Relaxed structures: amorphous Ge19Se59Te17S5

A learned potential made each cell by melting and quenching, and DFT then relaxed it at 0 K.

A cell of the glass, with its volume free (19 Ge, 5 S, 59 Se and 17 Te atoms), relaxed in r2SCAN+rVV10:
100
Lattice="14.599 0 0 0 14.599 0 0 0 14.599" pbc="T T T"
Se 14.359 10.803 0.229
Se 5.111 0.628 0.316
Te 11.749 2.805 0.424
Te 11.705 8.019 0.436
Te 6.532 4.8 0.771
Te 4.012 11.353 0.845
S 11.283 12.24 0.841
Ge 1.008 3.528 0.93
Se 4.673 8.877 0.851
Se 9.062 0.64 1.371
Ge 6.941 14.133 1.355
Se 9.527 7.441 1.656
Te 1.697 1.194 1.985
Se 4.176 1.802 2.159
Se 11.431 4.348 2.441
Se 0.282 5.079 2.562
Se 0.228 10.993 2.582
Se 12.911 0.758 2.651
Se 7.615 3.508 2.74
Se 0.547 8.679 2.753
Se 3.63 6.578 3.084
Te 8.488 10.74 3.111
Te 5.361 11.413 3.735
Se 6.634 13.677 3.681
Se 9.477 8.477 3.783
Ge 12.11 2.625 3.939
Te 2.765 12.691 3.994
Te 2.327 4.661 4.085
Te 13.057 8.086 4.186
Se 14.285 14.375 4.396
Se 7.205 4.908 4.557
Te 3.399 8.608 4.634
Se 10.076 1.891 4.996
Te 9.48 12.549 5.028
Se 13.912 2.933 5.479
Se 5.727 7.82 5.507
Te 5.257 3.516 5.581
S 12.858 13.137 5.625
Se 3.563 14.271 5.785
Se 14.279 7.203 6.226
Se 10.869 11.005 6.467
Ge 13.477 4.981 6.587
Se 11.141 5.324 6.773
Ge 10.383 3.086 7.012
Se 8.787 7.962 7.261
Se 6.956 11.137 7.304
S 6.652 0.234 7.411
Ge 6.57 8.797 7.474
Se 3.42 6.21 7.597
Se 0.382 10.82 7.64
Se 3.658 12.727 7.616
Ge 13.899 12.979 7.634
Se 0.485 0.411 7.722
Se 5.154 4.632 7.837
Ge 9.102 10.246 7.868
Se 8.357 3.534 8.189
Se 9.987 0.041 8.454
Se 11.665 1.666 8.463
Se 14.41 4.34 8.687
Ge 4.982 14.291 8.813
Ge 7.988 1.293 8.866
Se 12.072 8.65 9.006
Se 3.625 1.599 9.195
Ge 1.736 5.641 9.209
Ge 13.518 10.448 9.472
Se 12.568 12.62 9.591
Ge 1.69 0.315 9.748
S 1.424 7.786 9.725
Se 5.921 8.045 9.674
Se 9.133 10.575 10.246
Se 2.114 12.709 10.475
Se 9.448 6.669 10.688
Ge 7.984 8.565 10.797
Se 6.043 13.616 10.821
Se 6.811 1.262 10.972
Se 2.204 4.312 11.107
Ge 11.36 7.958 11.217
Se 10.371 2.909 11.276
Ge 0.228 7.798 11.598
Se 14.436 10.136 11.642
Se 0.695 1.228 11.686
Se 4.168 10.196 11.73
Se 12.987 6.333 11.811
Te 11.796 0.869 12.152
Se 9.878 13.816 12.235
Se 5.09 6.348 12.58
Te 8.423 3.162 12.839
Ge 2.797 5.762 12.88
Te 1.678 13.635 12.883
Se 7.602 8.991 13.105
Se 11.044 9.518 13.068
Ge 5.269 8.655 13.164
Se 2.516 10.816 13.357
S 1.458 7.44 13.451
Se 13.901 3.625 13.871
Se 8.569 5.478 14.036
Te 13.389 13.039 14.161
Se 3.128 4.16 14.586
Se 7.476 12.298 14.55
Ge 9.633 13.38 14.555

A cell of the glass, with its volume free (19 Ge, 5 S, 59 Se and 17 Te atoms), relaxed in r2SCAN+rVV10:
100
Lattice="14.8293 0 0 0 14.8293 0 0 0 14.8293" pbc="T T T"
Se 2.475 8.108 0.019
Se 8.903 13.977 0.116
Se 3.944 2.016 0.332
Se 8.631 2.948 0.385
Ge 10.514 12.224 0.42
Se 0.343 0.388 0.611
Te 5.36 10.756 0.586
Ge 2.662 0.002 0.673
Se 9.472 10.247 1.285
Se 11.326 8.798 1.434
Se 12.428 13.013 1.522
Se 1.127 3.965 1.599
Se 7.884 4.778 1.74
Se 6.909 12.236 2.045
Se 12.627 2.267 2.348
Te 4.081 5.627 2.314
Ge 0.149 1.938 2.39
Se 14.079 7.091 2.394
Se 3.256 13.378 2.427
Te 6.328 1.05 2.458
Se 4.231 9.66 2.532
Te 5.8 7.661 2.903
Se 0.239 10.633 3.117
Ge 0.576 5.401 3.415
Se 10.106 0.75 3.495
Te 11.411 13.404 3.822
Se 4.536 1.997 3.986
Te 8.507 3.914 3.995
Te 7.839 10.738 3.963
Se 7.944 14.623 4.016
Ge 2.992 0.177 4.121
Ge 14.168 8.711 4.139
Se 10.794 5.021 4.381
Se 2.594 6.161 4.386
Se 0.842 1.119 4.5
Ge 12.405 3.298 4.483
Se 11.991 9.103 5.071
Se 0.182 11.972 5.126
Se 14.32 4.474 5.283
Se 2.524 11.701 5.524
Se 6.108 11.934 5.528
Te 8.051 7.083 5.74
Se 0.429 8.071 6.174
Se 3.242 13.824 6.18
Se 12.607 1.88 6.399
Se 4.511 8.924 6.626
Se 4.831 5.039 6.733
Te 9.613 13.764 6.841
Ge 13.039 8.24 7.034
Te 8.735 9.376 7.092
Te 7.026 1.684 7.199
Ge 6.311 10.351 7.3
Te 10.308 1.55 7.42
Se 8.757 5.258 7.395
Se 12.141 6.159 7.728
Ge 6.698 4.154 7.902
Ge 4.71 7.031 8.025
Te 14.698 13.021 8.118
Se 4.84 1.006 8.342
Se 13.131 9.677 8.947
Te 1.827 11.251 8.908
Se 0.064 1.846 9.079
Te 10.48 12.437 9.089
S 6.554 7.3 9.279
Se 5.907 11.606 9.314
Se 1.376 14.771 9.295
Se 2.923 6.775 9.562
Ge 11.713 6.69 10.004
Se 11.207 9.002 10.132
Se 6.287 4.156 10.258
Ge 5.261 2.035 10.422
Se 9.782 5.413 10.51
Se 3.373 8.804 10.657
Se 9.371 14.061 10.706
S 11.842 2.882 10.751
Ge 5.704 8.426 11.017
Se 7.016 10.44 11.013
Ge 13.671 1.642 11.104
S 13.511 6.225 11.26
Se 3.085 2.236 11.373
Se 1.366 11.572 11.399
Se 13.394 14.196 11.686
Se 0.03 9.66 11.919
Se 6.285 0.666 12.122
Ge 12.852 4.293 12.188
Ge 11.114 13.968 12.323
Se 14.669 2.961 12.854
Ge 9.751 5.473 12.898
Ge 4.133 0.933 13.042
Se 11.283 11.7 13.05
Se 7.979 3.846 13.185
Se 6.145 7.487 13.162
Se 2.305 6.214 13.378
Se 9.452 7.812 13.368
Te 4.688 5.402 13.521
S 3.16 13.818 13.574
S 10.433 0.475 13.998
Se 11.653 8.352 13.962
Se 11.568 4.6 14.126
Te 0.301 9.355 14.398

A cell of the glass, with its volume free (19 Ge, 5 S, 59 Se and 17 Te atoms), relaxed in r2SCAN+rVV10:
100
Lattice="14.5363 0 0 0 14.5363 0 0 0 14.5363" pbc="T T T"
Se 14.383 0.33 0.173
Se 12.28 3.709 0.219
Te 13.702 5.851 0.165
Ge 5.48 12.957 0.264
Se 3.267 13.833 0.368
S 3.169 6.141 0.844
Te 12.447 9.597 0.752
Se 7.142 0.005 0.904
Ge 2.736 3.936 0.916
Ge 13.832 2.339 1.381
Se 4.631 2.641 1.483
Se 6.88 5.535 1.552
Te 14.325 11.397 1.57
Ge 7.907 10.779 2.006
Se 5.573 11.386 2.038
Ge 4.787 6.137 2.432
Se 0.915 3.734 2.462
Se 8.157 8.539 2.626
Te 10.745 5.858 2.79
Se 1.41 9.879 2.816
Se 11.077 12.399 3.052
Se 12.781 1.16 3.154
Se 4.573 8.313 3.38
Se 9.297 1.269 3.641
Se 8.743 12.373 3.564
Te 10.585 8.417 3.737
Se 4.397 4.596 4.111
Te 5.367 0.14 4.239
Te 7.047 2.4 4.199
Se 1.544 13.219 4.436
Se 9.122 4.939 4.564
Se 12.619 2.786 4.848
Te 13.3 6.95 4.811
Ge 1.012 10.949 4.93
Ge 10.252 2.876 5.14
Se 3.524 1.569 5.332
Se 4.381 11.418 5.283
Te 12.131 12.724 5.334
Te 2.492 6.396 5.373
Se 5.69 7.815 5.496
Se 13.329 10.521 5.743
Te 6.462 10.184 6.023
Se 2.697 10.113 6.378
Ge 2.157 14.472 6.392
Se 0.506 7.822 6.499
Se 12.282 5.369 6.553
S 2.088 4.494 6.819
Se 0.425 1.412 7.097
Se 5.963 4.244 7.137
Se 10.161 9.813 7.124
Se 9.57 2.604 7.356
S 6.325 0.648 7.828
S 3.464 13.567 7.958
Se 9.085 13.213 8.063
Ge 3.844 4.723 8.188
Se 9.749 7.809 8.264
Se 11.825 6.691 8.426
Se 14.462 12.48 8.618
Te 6.426 7.174 8.654
Se 10.435 11.52 8.804
Ge 6.089 2.63 8.901
Ge 14.249 0.263 9.033
Te 11.687 3.044 9.022
Se 3.887 6.905 9.124
Se 11.924 0.521 9.387
Se 6.761 9.617 9.367
Ge 2.158 12.527 9.419
Te 6.869 13.533 9.479
Se 3.943 3.011 9.844
Se 0.379 5.149 9.902
Se 13.956 8.831 9.897
Se 2.971 10.376 9.966
Se 8.04 2.646 10.242
Se 0.919 1.107 10.97
Se 13.791 3.397 11.03
Se 8.208 9.48 11.238
Ge 14.423 6.981 11.336
Ge 1.063 9.862 11.298
Se 9.393 5.885 11.521
Se 2.335 13.62 11.484
Ge 7.84 4.175 12.017
Se 9.099 14.134 12.148
Se 5.459 1.177 12.228
Se 5.772 5.26 12.339
Se 0.019 11.768 12.36
Te 12.902 0.474 12.627
Se 1.647 7.969 12.625
Se 5.511 11.971 12.627
S 12.651 6.606 12.67
Te 12.329 10.567 12.687
Ge 6.989 10.188 13.133
Ge 7.56 1 13.339
Se 2.254 2.968 13.341
Se 9.166 6.863 13.651
Se 8.637 3.027 13.945
Ge 6.791 6.628 13.996
Ge 3.969 1.453 14.087
Se 5.496 8.609 14.1
Te 10.682 14.118 14.15
Se 8.837 11.055 14.373

A cell of the glass, with its volume free (19 Ge, 5 S, 59 Se and 17 Te atoms), relaxed in r2SCAN+rVV10:
100
Lattice="14.6283 0 0 0 14.6283 0 0 0 14.6283" pbc="T T T"
Se 9.462 8.096 0.029
Se 2.36 8.023 0.238
Se 4.951 10.742 0.286
Se 7.746 13.305 0.388
Se 13.419 7.475 0.521
Se 12.344 2.335 0.759
Ge 10.718 0.631 1.059
Te 11.112 11.517 1.097
Ge 0.528 8.749 1.535
Se 0.477 11.14 1.557
Se 1.507 4.358 1.784
Se 12.195 13.65 2.019
Te 3.505 2.782 2.084
Se 5.67 3.985 2.394
Te 4.484 9.38 2.37
S 9.206 1.404 2.53
Ge 7.947 14.201 2.563
Se 2.4 13.965 3.111
Se 5.698 14.534 3.171
Se 10.419 4.518 3.32
Te 12.815 5.258 3.492
Se 7.504 6.925 3.569
Se 0.587 8.378 3.902
Se 6.207 10.49 3.934
Ge 0.656 10.745 3.866
Te 0.451 0.678 3.963
Se 8.929 12.537 3.977
Ge 9.573 6.35 4.617
Te 11.499 8.057 4.723
Se 2.677 11.887 4.694
Te 5.944 4.225 4.983
Se 4.076 7.621 5.103
Ge 6.355 8.428 5.084
S 13.83 11.8 5.184
Se 1.261 4.028 5.293
Se 11.75 0.107 5.511
Ge 6.031 0.481 5.47
Se 13.574 3.759 5.54
S 9.719 9.415 5.79
Ge 9.497 13.982 5.757
Se 4.543 2.294 5.882
Se 8.18 1.331 5.953
Ge 0.937 12.664 6.353
Se 1.031 0.382 6.493
Te 3.416 9.603 6.605
Se 5.551 13.155 6.747
Se 8.946 5.785 6.858
Se 10.711 3.24 6.99
Te 1.367 5.806 7.247
Ge 8.93 8.114 7.424
Se 6.664 8.766 7.43
Se 11.78 1.158 7.589
Te 0.634 9.14 7.555
Se 3.795 5.542 7.805
Se 9.416 12.705 7.758
S 12.479 6.361 8.074
Se 12.591 9.701 8.126
Se 1.351 11.518 8.401
Ge 7.23 13.317 8.423
Ge 11.754 4.387 8.791
Se 13.664 3.089 9.367
Se 3.763 3.833 9.47
Ge 11.805 7.975 9.463
Se 1.819 14.525 9.484
Se 9.469 8.326 9.698
Se 7.117 0.636 9.768
Se 6.753 11.377 9.79
Se 13.174 11.956 9.849
Se 4.834 0.372 10.246
Te 14.059 14.495 10.156
Se 10.156 4.379 10.556
S 6.719 5.814 10.852
Ge 4.649 5.103 11.235
Te 4.924 9.068 11.165
Te 0.411 7.648 11.343
Te 11.126 12.106 11.313
Se 13.85 4.1 11.483
Se 3.378 7.121 11.718
Se 12.46 7.834 11.718
Se 11.402 1.076 11.912
Se 7.058 12.306 11.928
Te 2.889 11.774 12.035
Ge 4.947 13.437 12.09
Ge 11.66 3.406 12.152
Te 13.769 0.281 12.908
Ge 7.336 5.75 13.024
Se 9.642 6.472 12.958
Se 2.8 0.89 13.327
Se 4.556 3.831 13.284
Se 8.504 9.82 13.419
Te 12.42 10.876 13.479
Se 6.873 3.475 13.614
Ge 6.169 9.178 13.559
Se 1.599 13.513 13.604
Ge 0.662 6.741 13.792
Se 9.454 14.568 13.779
Se 4.895 0.067 14.124
Se 1.043 4.385 14.055
Se 11.121 4.125 14.376
Se 6.006 7.021 14.54

A cell of the glass, with its volume free (19 Ge, 5 S, 59 Se and 17 Te atoms), relaxed in r2SCAN+rVV10:
100
Lattice="14.7688 0 0 0 14.7688 0 0 0 14.7688" pbc="T T T"
Se 0.291 3.108 0.089
Te 5.224 5.604 0.119
Ge 14.435 5.446 0.203
Te 3.932 3.058 0.395
Se 7.57 4.732 0.383
S 1.711 6.43 0.358
Ge 11.94 1.375 0.47
Te 9.139 8.816 0.495
Se 11.069 5.147 1.03
Se 12.639 13.893 0.995
Te 6.32 0.015 1.084
S 14.422 9.512 1.059
Te 9.008 14.527 1.399
Ge 1.36 8.191 1.659
Se 3.362 9.413 1.805
Se 12.956 6.191 1.938
Se 5.139 1.98 2.321
Se 11.228 11.074 2.582
Se 3.54 13.108 2.6
Se 12.164 2.294 2.655
Se 7.232 11.762 2.883
Ge 13.177 0.177 3.053
Se 0.759 0.292 3.333
Ge 14.148 9.503 3.291
Ge 2.689 11.047 3.439
Se 7.621 6.211 3.528
Se 4.06 5.799 3.556
Se 0.56 4.341 3.676
S 0.634 7.691 3.729
Se 8.402 2.679 3.782
Se 11.884 9.229 3.91
Ge 5.298 12.57 4.11
Se 10.496 12.669 4.104
Se 0.448 11.426 4.166
Te 7.667 9.649 4.262
Te 9.502 4.89 4.536
Ge 0.745 2.215 4.684
Ge 2.54 4.678 4.947
Se 12.458 13.644 4.93
Ge 5.845 5.938 5.129
Se 9.507 1.213 5.282
Se 4.147 10.863 5.325
Se 2.922 2.43 5.611
Te 6.018 14.427 5.789
Se 12.92 5.933 6.1
Se 13.652 2.066 6.157
Se 7.919 11.011 6.417
Se 5.935 4.026 6.516
Se 9.708 7.672 6.637
Se 2.234 6.156 6.763
Se 5.824 7.634 6.796
Se 3.912 13.901 7.227
Se 9.303 2.236 7.347
Ge 13.847 4.138 7.333
S 11.701 10.759 7.295
Ge 9.646 9.855 7.534
Ge 11.488 6.652 7.863
Ge 5.986 5.716 8.234
Se 13.471 13.801 8.198
Se 1.209 4.733 8.303
Se 0.04 10.501 8.295
Se 7.292 1.562 8.51
Se 14.648 8.161 8.563
Se 3.395 9.294 8.849
Se 10.606 4.728 8.945
Ge 11.762 12.275 8.936
Se 9.697 13.481 8.854
Te 3.891 0.899 9.131
Te 1.277 1.513 9.182
Se 6.252 12.548 9.18
Se 12.772 3.759 9.392
Se 7.965 5.547 9.449
Se 12.605 7.819 9.631
Se 4.194 5.751 9.847
Se 9.002 9.673 9.806
Ge 1.676 10.465 10.014
Ge 8.383 11.946 10.118
Se 0.08 14.026 10.133
Se 2.456 12.733 10.272
Se 4.695 7.971 10.394
Te 8.185 1.236 10.875
Se 12.132 11.383 11.128
Te 4.863 11.7 11.115
Te 7.407 7.053 11.766
Se 6.614 2.777 12.091
Se 0.857 9.635 12.095
Se 10.219 4.175 12.404
Te 10.911 13.192 12.435
Se 8.597 12.135 12.507
Ge 7.92 4.68 12.808
Se 13.518 6.015 12.862
Te 0.009 11.836 13.032
Se 5.239 13.517 12.966
Se 10.697 8.313 13.372
Se 13.289 2.333 13.522
Ge 11.246 5.975 13.591
Te 2.97 14.449 13.621
Te 6.621 8.555 14.125
S 9.849 1.298 14.43
Se 1.839 12.45 14.693

A cell of the glass, with its volume free (19 Ge, 5 S, 59 Se and 17 Te atoms), relaxed in r2SCAN+rVV10:
100
Lattice="14.6402 0 0 0 14.6402 0 0 0 14.6402" pbc="T T T"
Se 7.468 9.589 0.054
Se 1.493 10.379 0.296
Se 2.46 0.852 0.398
Se 1.949 4.615 0.389
Se 7.531 5.609 0.377
Se 4.032 7.508 0.521
Se 8.773 13.163 0.568
Se 10.796 7.741 1.093
Se 13.837 1.767 1.238
Se 12.194 11.081 1.206
Te 4.896 12.836 1.224
Ge 5.693 8.89 1.472
Ge 12.162 3.389 1.714
Se 9.867 2.787 1.911
Se 5.344 2.967 2.005
Se 4.838 10.792 2.649
Ge 7.371 5.824 2.718
Se 8.032 13.881 2.706
Te 14.527 7.753 2.896
Te 1.297 3.89 3.245
Se 0.385 13.725 3.155
S 6.731 3.836 3.541
Se 6.135 7.684 3.476
Te 3.775 1.724 3.566
Se 3.206 5.535 3.712
Se 2.139 12.368 3.746
Se 9.425 6.218 3.803
Se 9.133 10.153 3.88
Ge 10.055 3.925 4.036
Se 12.45 4.081 3.998
Te 11.993 0.697 4.241
Ge 9.322 12.5 4.169
Se 11.652 12.763 4.2
Se 13.723 9.631 4.406
Se 5.613 0.19 4.673
Ge 1.663 7.039 4.654
Se 14.352 0.41 5.101
Ge 1.154 10.595 5.062
Se 2.855 8.958 5.361
Se 9.135 3.001 5.94
Te 0.749 3.522 6.041
Ge 8.461 10.402 6.164
Se 8.196 12.771 6.247
S 4.323 11.827 6.463
Se 6.588 9.029 6.617
Se 2.391 0.369 6.691
Ge 4.718 0.998 6.687
Se 0.875 6.037 6.686
Se 4.793 3.368 6.859
Te 12.237 6.736 7.014
Se 0.558 11.574 7.154
Te 11.579 2.768 7.446
Ge 2.572 12.772 7.505
Se 10.157 10.016 7.756
Ge 5.372 10.544 7.959
Te 9.859 7.499 8.072
Se 10.381 0.681 8.3
Se 5.974 14.632 8.449
Se 13.812 2.343 9.059
Se 14.04 0.022 9.192
Ge 4.356 3.49 9.191
Se 13.699 7.423 9.2
S 4.027 9.229 9.152
Se 6.811 11.788 9.404
Se 3.06 5.443 9.514
Te 11.139 4.623 9.679
S 2.971 1.857 9.87
Se 13.147 11.471 9.878
Se 2.764 12.779 9.859
Ge 4.224 0.001 10.033
Se 6.549 3.392 10.028
Ge 11.832 14.622 10.07
Se 11.053 12.382 10.41
Se 7.551 9.823 10.491
Se 12.282 8.486 10.627
Ge 5.336 9.125 10.98
Te 9.821 2.937 11.351
Ge 3.722 6.084 11.714
S 5.752 7.06 11.658
Te 7.626 14.495 11.726
Se 11.679 1.338 12.041
Se 11.379 6.685 12.05
Se 0.334 2.558 12.238
Se 9.101 7.192 12.155
Se 1.911 7.577 12.159
Te 14.281 10.939 12.164
Se 5.11 14.222 12.198
Se 6.389 3.881 12.359
Se 4.441 10.598 12.624
Se 2.35 1.393 12.807
Te 14.185 13.509 13.106
Se 4.113 4.196 13.165
Ge 3.025 9.043 13.688
Te 8.209 0.853 14.138
Se 11.994 9.217 14.308
Ge 0.013 3.512 14.405
Te 2.427 12.831 14.368
Ge 8.752 7.592 14.521
Se 12.738 4.924 14.628
Te 11.7 13.197 14.583
